Relaxed structures from a DFT study of Si substituting for Al at the metastable form of the Σ5 (310)[001] symmetric tilt grain boundary in θ-CuAl2

They can include metastable forms and reference structures, such as a clean host or a free molecule. Learned potentials proposed many of the starting structures, and made any amorphous part.

A slab (Al111Cu56Si), relaxed in r2SCAN with the first 24 atoms held:
168
Lattice="9.5995 0 0 -2.3999 9.4891 0 0 0 39.15" pbc="T T F"
Al 1.202 6.825 18.48
Al 6.001 6.825 18.48
Al 1.202 3.579 18.765
Al 6.001 3.579 18.765
Cu 0.028 1.049 19.015
Cu 2.376 1.049 19.015
Cu 4.827 1.049 19.015
Cu 7.175 1.049 19.015
Al -1.198 5.928 19.406
Al 3.602 5.928 19.406
Al 3.602 2.924 19.927
Al 8.401 2.924 19.927
Al -1.198 8.62 20.423
Al 3.602 8.62 20.423
Al 1.202 2.212 21.069
Al 6.001 2.212 21.069
Al 3.602 0.432 21.234
Al 8.401 0.432 21.234
Cu 0.023 4.559 21.152
Cu 2.381 4.559 21.152
Cu 4.822 4.559 21.152
Cu 7.181 4.559 21.152
Al 1.202 6.794 21.172
Al 6.001 6.794 21.172
Al -1.207 6.848 6.5
Al 3.588 6.88 6.516
Al 1.183 7.217 7.508
Al 5.996 7.209 7.506
Cu -0.009 4.984 7.666
Cu 2.39 4.998 7.667
Cu 4.79 5.002 7.659
Cu 7.187 4.99 7.652
Al 5.987 2.891 8.103
Al -1.2 8.932 8.109
Al 3.591 8.987 8.1
Si 1.193 3.059 8.38
Al 3.612 3.432 9.246
Al 8.367 3.426 9.246
Al -1.216 6.5 9.291
Al 3.595 6.529 9.29
Cu 0.005 1.223 9.435
Cu 2.38 1.227 9.435
Cu 4.792 1.213 9.478
Cu 7.192 1.209 9.475
Al 1.193 8.529 9.831
Al 5.993 8.521 9.825
Al 1.193 5.293 9.933
Al 5.99 5.278 9.911
Al 1.189 2.83 11.088
Al 5.993 2.836 11.067
Al -1.211 9.18 11.136
Al 3.592 9.164 11.137
Cu -0.008 6.925 11.44
Cu 2.395 6.914 11.449
Cu 4.794 6.919 11.447
Cu 7.192 6.927 11.444
Al 3.601 4.644 11.647
Al 8.387 4.646 11.645
Al 3.586 1.518 11.698
Al 8.4 1.52 11.698
Al 1.193 8.581 12.931
Al 5.996 8.584 12.929
Al 1.19 5.347 13.048
Al 5.992 5.34 13.035
Cu -0.007 3.115 13.32
Cu 2.389 3.114 13.315
Cu 4.792 3.108 13.311
Cu 7.19 3.112 13.31
Al 1.192 0.872 13.557
Al 5.995 0.871 13.55
Al -1.203 7.144 13.662
Al 3.598 7.139 13.665
Al 3.591 1.518 14.888
Al 8.386 1.518 14.888
Al 3.597 4.733 14.9
Al 8.394 4.737 14.897
Cu -0.01 8.789 15.164
Cu 2.402 8.789 15.161
Cu 4.791 8.789 15.164
Cu 7.2 8.788 15.164
Al 5.997 6.548 15.451
Al 1.199 6.551 15.454
Al 1.198 3.38 15.564
Al 5.998 3.382 15.559
Al 1.2 0.955 16.744
Al 5.999 0.955 16.743
Al -1.203 7.306 16.874
Al 3.596 7.307 16.875
Cu -0.006 5.033 17.146
Cu 2.408 5.032 17.148
Cu 4.795 5.032 17.147
Cu 7.206 5.032 17.148
Al 3.606 2.717 17.244
Al 8.404 2.717 17.245
Al 1.201 9.153 17.327
Al 6 9.155 17.327
Al 3.603 2.856 22.684
Al 8.402 2.856 22.684
Al -1.196 6.096 22.71
Al 3.604 6.096 22.709
Cu 0.002 8.314 22.8
Cu 2.402 8.313 22.799
Cu 4.802 8.314 22.8
Cu 7.202 8.313 22.799
Al 1.2 0.98 23.332
Al 6 0.98 23.331
Al 1.198 4.268 23.367
Al 5.998 4.269 23.366
Al 3.602 0.33 24.541
Al 8.401 0.33 24.541
Al 1.203 6.722 24.466
Al 6.002 6.722 24.466
Cu 0 2.594 24.87
Cu 2.401 2.596 24.87
Cu 4.8 2.595 24.87
Cu 7.201 2.596 24.87
Al -1.202 4.851 25.119
Al 3.598 4.851 25.119
Al -1.2 8.04 25.106
Al 3.6 8.04 25.105
Al 1.205 0.94 26.384
Al 6.005 0.94 26.384
Al 1.199 4.174 26.488
Al 5.999 4.173 26.488
Cu -0.001 6.424 26.724
Cu 2.401 6.425 26.727
Cu 4.799 6.424 26.724
Cu 7.2 6.425 26.727
Al 1.199 8.656 26.969
Al 5.999 8.656 26.969
Al 3.604 2.338 27.085
Al 8.403 2.338 27.084
Al -1.198 4.765 28.263
Al 3.602 4.765 28.263
Al -1.195 7.961 28.379
Al 3.605 7.961 28.379
Cu 0.007 0.705 28.608
Cu 2.4 0.706 28.608
Cu 4.807 0.705 28.608
Cu 7.2 0.706 28.608
Al 1.2 2.944 28.88
Al 6 2.944 28.88
Al 1.198 6.12 28.97
Al 5.998 6.12 28.97
Al 1.205 8.57 30.132
Al 6.005 8.571 30.132
Al 3.601 2.263 30.178
Al 8.401 2.263 30.178
Cu -0.004 4.49 30.514
Cu 2.406 4.49 30.514
Cu 4.796 4.49 30.513
Cu 7.206 4.49 30.514
Al -1.2 6.723 30.801
Al 3.6 6.723 30.801
Al 1.203 0.363 30.868
Al 6.003 0.364 30.868
Al 1.205 2.788 32.008
Al 6.005 2.789 32.009
Al 1.201 6.122 31.966
Al 6.001 6.123 31.965
Cu 0.012 8.258 32.359
Cu 2.391 8.256 32.36
Cu 4.812 8.258 32.359
Cu 7.191 8.256 32.36
Al 3.605 0.938 32.566
Al 8.405 0.938 32.566
Al 3.605 3.659 32.629
Al 8.405 3.658 32.629
